Relaxed structures from a DFT study of Si substituting for Al at the Σ7 (321)[-111] symmetric tilt grain boundary in CsCl-type NiAl

They can include metastable forms and reference structures, such as a clean host or a free molecule. Learned potentials proposed many of the starting structures, and made any amorphous part.

A bicrystal and its third vector (Al101Ni102Si), relaxed in r2SCAN:
204
Lattice="8.267 -6.1864 0.003 6.6136 6.1864 -0.0001 0.0052 -0.0058 26.4799" pbc="T T T"
Ni 4.888 -1.064 0.62
Ni 9.849 -1.066 0.625
Al 2.413 -1.021 0.625
Al 7.374 -1.022 0.624
Al 12.334 -1.022 0.629
Ni 6.542 5.122 0.623
Al 7.397 -4.945 1.086
Al 4.091 1.242 1.083
Al 9.051 1.241 1.082
Ni 1.608 1.286 1.196
Ni 6.568 1.287 1.193
Ni 11.527 1.287 1.194
Ni 6.431 -2.781 2.074
Ni 11.393 -2.782 2.079
Al 3.996 -2.745 2.137
Al 8.957 -2.745 2.141
Al 5.65 3.442 2.141
Ni 8.086 3.407 2.074
Al 0.767 -0.502 2.802
Ni 3.263 -0.471 2.776
Al 5.726 -0.501 2.796
Ni 8.222 -0.471 2.776
Al 10.687 -0.503 2.802
Ni 13.183 -0.472 2.782
Ni 8.144 -4.513 3.531
Ni 4.836 1.673 3.528
Ni 9.796 1.674 3.526
Al 2.369 1.67 3.56
Al 7.33 1.671 3.554
Al 12.29 1.67 3.556
Al 7.342 -2.29 4.319
Al 12.302 -2.291 4.327
Al 8.995 3.899 4.318
Ni 4.876 -2.295 4.36
Ni 9.835 -2.299 4.37
Ni 6.531 3.889 4.368
Ni 1.578 -0.085 5.082
Al 4.053 -0.081 5.094
Ni 6.537 -0.083 5.068
Al 9.014 -0.083 5.09
Ni 11.498 -0.084 5.077
Al 13.975 -0.083 5.1
Ni 6.526 -4.063 5.86
Al 9.003 -4.078 5.87
Ni 3.218 2.121 5.864
Al 5.696 2.112 5.862
Ni 8.182 2.126 5.854
Al 10.657 2.113 5.859
Ni 3.244 -1.867 6.604
Al 5.717 -1.851 6.629
Ni 8.204 -1.869 6.609
Al 10.678 -1.85 6.64
Ni 4.903 4.317 6.615
Al 7.372 4.335 6.646
Al 7.33 0.357 7.343
Ni 8.144 -5.849 7.411
Ni 4.839 0.344 7.403
Ni 9.796 0.348 7.395
Al 2.373 0.356 7.368
Al 12.291 0.354 7.35
Al 7.355 -3.629 8.149
Al 4.046 2.562 8.142
Al 9.002 2.564 8.142
Ni 4.874 -3.589 8.191
Ni 9.835 -3.584 8.2
Ni 6.519 2.594 8.197
Al 4.083 -1.401 8.948
Ni 6.608 -1.424 8.895
Ni 11.571 -1.424 8.914
Ni 8.265 4.768 8.933
Al 9.044 -1.385 8.961
Al 5.74 4.783 8.986
Al 8.972 -5.453 9.644
Al 5.657 0.714 9.637
Al 10.618 0.73 9.63
Ni 8.072 0.79 9.599
Ni 13.045 0.779 9.603
Ni 3.153 0.797 9.654
Ni 8.222 -3.145 10.412
Ni 4.88 2.968 10.433
Ni 9.867 3.021 10.402
Al 5.73 -3.036 10.486
Al 10.685 -3.034 10.476
Al 7.384 3.133 10.487
Al 2.534 -1.021 11.422
Al 7.449 -1.009 11.41
Al 12.442 -1.016 11.414
Al 7.39 -4.967 11.722
Si 4.083 1.209 11.72
Al 9.033 1.199 11.719
Ni 1.655 1.261 11.724
Ni 6.539 1.264 11.729
Ni 11.527 1.256 11.719
Ni 10.041 -0.953 11.873
Ni 6.762 5.268 11.883
Ni 5.042 -0.862 11.975
Ni 6.615 -2.951 12.783
Ni 11.61 -3.024 12.752
Al 4.099 -2.939 12.753
Al 9.055 -2.942 12.757
Ni 8.28 3.212 12.789
Al 5.767 3.277 12.755
Ni 5.006 1.078 13.811
Ni 8.348 -5.129 13.855
Al 2.552 1.008 13.861
Al 7.501 1.018 13.858
Al 12.467 1.024 13.858
Ni 9.99 1.056 13.854
Al 10.796 -1.257 14.312
Al 7.486 4.939 14.337
Ni 3.347 -1.3 14.442
Ni 8.316 -1.285 14.432
Ni 13.276 -1.28 14.441
Al 5.829 -1.244 14.357
Ni 6.799 -3.412 15.311
Ni 3.483 2.777 15.304
Ni 8.446 2.77 15.314
Al 9.231 -3.447 15.379
Al 5.917 2.739 15.371
Al 10.884 2.735 15.377
Ni 1.704 0.467 16.015
Al 4.198 0.501 16.027
Ni 6.657 0.474 16.007
Al 9.156 0.497 16.035
Ni 11.621 0.461 16.008
Al 14.118 0.5 16.036
Al 2.589 -1.678 16.798
Ni 5.081 -1.68 16.769
Al 7.55 -1.673 16.794
Ni 10.044 -1.678 16.764
Al 12.511 -1.678 16.796
Ni 6.735 4.507 16.765
Al 5.885 -3.903 17.556
Ni 8.351 -3.893 17.6
Al 2.58 2.286 17.555
Ni 5.044 2.29 17.599
Al 7.537 2.284 17.559
Ni 10.003 2.29 17.603
Al 0.908 0.078 18.329
Ni 3.386 0.081 18.306
Al 5.869 0.078 18.328
Ni 8.35 0.079 18.314
Al 10.83 0.076 18.327
Ni 13.305 0.078 18.31
Al 4.224 -2.116 19.1
Ni 6.701 -2.129 19.097
Al 9.185 -2.116 19.097
Ni 11.661 -2.131 19.1
Al 5.878 4.069 19.099
Ni 8.353 4.057 19.099
Ni 9.981 -4.321 19.847
Ni 6.673 1.864 19.848
Ni 11.633 1.864 19.845
Al 7.509 -4.341 19.873
Al 4.202 1.845 19.873
Al 9.162 1.845 19.875
Al 2.593 -0.358 20.585
Al 7.553 -0.359 20.586
Al 12.514 -0.36 20.589
Ni 5.088 -0.348 20.638
Ni 10.048 -0.349 20.64
Ni 6.741 5.838 20.638
Al 5.873 -2.567 21.385
Ni 8.353 -2.606 21.427
Al 10.833 -2.567 21.389
Ni 5.047 3.58 21.428
Al 7.526 3.62 21.387
Ni 10.008 3.581 21.427
Ni 6.619 -4.768 22.152
Al 9.138 -4.798 22.209
Ni 3.312 1.419 22.153
Al 5.831 1.387 22.209
Ni 8.272 1.419 22.153
Al 10.791 1.388 22.208
Ni 1.842 -0.786 22.837
Ni 6.802 -0.788 22.838
Ni 11.761 -0.787 22.84
Al 4.263 -0.738 22.869
Al 9.224 -0.737 22.87
Al 5.917 5.449 22.87
Al 7.486 -3.133 23.721
Ni 5.002 -3.037 23.651
Ni 9.962 -3.036 23.653
Al 4.179 3.056 23.721
Al 9.139 3.055 23.72
Ni 6.654 3.15 23.652
Al 2.45 1.012 24.655
Al 7.411 1.012 24.655
Al 12.371 1.012 24.655
Ni 3.358 -1.256 24.963
Ni 8.319 -1.257 24.964
Ni 13.278 -1.256 24.967
Al 5.846 -1.209 24.961
Al 10.806 -1.209 24.965
Al 7.499 4.977 24.962
Ni 8.153 -5.24 25.098
Ni 4.847 0.948 25.091
Ni 9.807 0.948 25.093
Al 9.131 -3.253 26.001
Ni 6.603 -3.221 26.031
Al 5.824 2.934 25.998
Al 10.784 2.934 25.997
Ni 3.296 2.966 26.031
Ni 8.257 2.966 26.031

A bicrystal and its third vector (Al33Ni34Si), relaxed in r2SCAN:
68
Lattice="4.9602 0 0.0022 1.6534 6.1864 -0.0021 0.0119 -0.0121 26.4695" pbc="T T T"
Ni 1.583 5.123 0.623
Al 4.068 5.166 0.628
Al 4.094 1.242 1.084
Ni 1.61 1.289 1.196
Ni 3.128 3.405 2.076
Al 5.653 3.443 2.142
Al 2.424 5.685 2.802
Ni 4.92 5.717 2.779
Ni 4.841 1.673 3.533
Al 2.373 1.67 3.559
Al 4.038 3.897 4.322
Ni 1.572 3.889 4.37
Ni 3.236 6.103 5.081
Al 5.713 6.104 5.098
Al 0.743 2.111 5.869
Ni 3.225 2.121 5.86
Al 2.414 4.333 6.641
Ni 4.9 4.32 6.612
Ni 4.851 0.342 7.41
Al 2.384 0.358 7.367
Al 4.047 2.559 8.141
Ni 1.566 2.59 8.204
Ni 3.31 4.765 8.914
Al 5.734 4.782 8.959
Al 0.713 0.714 9.646
Ni 3.16 0.797 9.663
Ni 4.874 2.969 10.428
Al 2.403 3.169 10.477
Al 4.176 5.171 11.412
Si 4.094 1.219 11.719
Ni 1.639 1.271 11.725
Ni 1.765 5.337 11.949
Ni 3.337 3.177 12.734
Al 5.77 3.27 12.748
Al 2.569 1 13.847
Ni 5.034 1.054 13.796
Al 2.548 4.916 14.333
Ni 5.024 4.884 14.437
Ni 3.502 2.758 15.296
Al 0.976 2.717 15.362
Ni 1.721 0.449 15.989
Al 4.219 0.488 16.016
Ni 1.79 4.492 16.754
Al 4.26 4.494 16.786
Al 2.595 2.269 17.544
Ni 5.06 2.276 17.59
Al 0.929 0.064 18.314
Ni 3.409 0.065 18.298
Ni 3.409 4.044 19.088
Al 5.894 4.055 19.087
Ni 1.73 1.851 19.836
Al 4.218 1.831 19.863
Ni 1.798 5.824 20.626
Al 4.264 5.815 20.575
Al 2.582 3.607 21.378
Ni 5.062 3.569 21.417
Ni 3.326 1.407 22.142
Al 0.885 1.376 22.2
Ni 3.511 5.389 22.828
Al 5.932 5.437 22.859
Ni 1.708 3.139 23.642
Al 4.193 3.046 23.711
Al 2.466 1.002 24.646
Ni 5.027 4.921 24.955
Al 2.554 4.968 24.953
Ni 4.864 0.941 25.081
Al 0.88 2.926 25.99
Ni 3.312 2.955 26.021
